Computed properties of Al4Si4Te3Se (Pm)

Al4Si4Te3Se was derived from AlSiTe (R-3m; itself a constructed crystal) by replacing 25% of the Te by Se in an ordered pattern.

How was it computed?
We optimised the atoms and lattice with plane-wave r2SCAN+rVV10 in VASP, keeping the symmetry. We then ran mTASK (VASP) on the result. For comparison we relaxed it with rev-vdW-DF2 (VASP).

Computing times, on virtual CPUs of a shared Intel Xeon server
Method | k-points | One run
r2SCAN+rVV10 (VASP) | 7×4×2 | not given
rev-vdW-DF2 (VASP) | 7×4×2 | not given
mTASK (VASP) | 7×4×2 | not given
HSE06 (PySCF) | 4×2×1 | 17 min on 1 CPU
One run is the wall time to compute the 12-atom cell from scratch, at fixed geometry with those k-points, plus any analysis of its bands, orbitals and charges, which differs between methods.

Spin-orbit coupling is left out of the properties listed below, though the crystal holds Te. mTASK is a more strongly nonlocal form of the meta-GGA TASK, made for the gaps of low-dimensional materials.

Where are the atoms?
data_Al4Si4Te3Se
_symmetry_space_group_name_H-M 'Pm'
_symmetry_Int_Tables_number 6
_cell_length_a 6.828
_cell_length_b 3.948
_cell_length_c 11.921
_cell_angle_alpha 90
_cell_angle_beta 100.96
_cell_angle_gamma 90
loop_
_atom_site_label
_atom_site_fract_x
_atom_site_fract_y
_atom_site_fract_z
Al1 0.7534 0 0.2612
Al2 0.2547 0.5 0.2638
Al3 0.2385 0 0.7421
Al4 0.7568 0.5 0.741
Si1 0.8226 0 0.4687
Si2 0.3237 0.5 0.4717
Si3 0.1767 0 0.5345
Si4 0.6788 0.5 0.5337
Se1 0.1109 0.5 0.832
Te1 0.6176 0 0.8516
Te2 0.8848 0.5 0.1497
Te3 0.3815 0 0.1499

What is known of its stability?
At 0 K, rev-vdW-DF2 finds no imaginary vibration at the zone centre. Its r2SCAN+rVV10 energy of mixing from AlSiTe and AlSiSe in the R-3m structure is +5 meV/atom.

What does the calculation predict?
Property | r2SCAN+rVV10 | rev-vdW-DF2 | mTASK
Band gap (eV) | 1.16 | 0.91 | 2.02
Formation energy (eV/atom) | −0.357 | −0.309 | n/a
Volume per atom (Å³) | 26.29 | 26.39 | n/a
Bulk modulus (GPa) | 34 | 33 | n/a

In r2SCAN+rVV10 the gap is indirect; the valence edge is mainly Te p and Si p.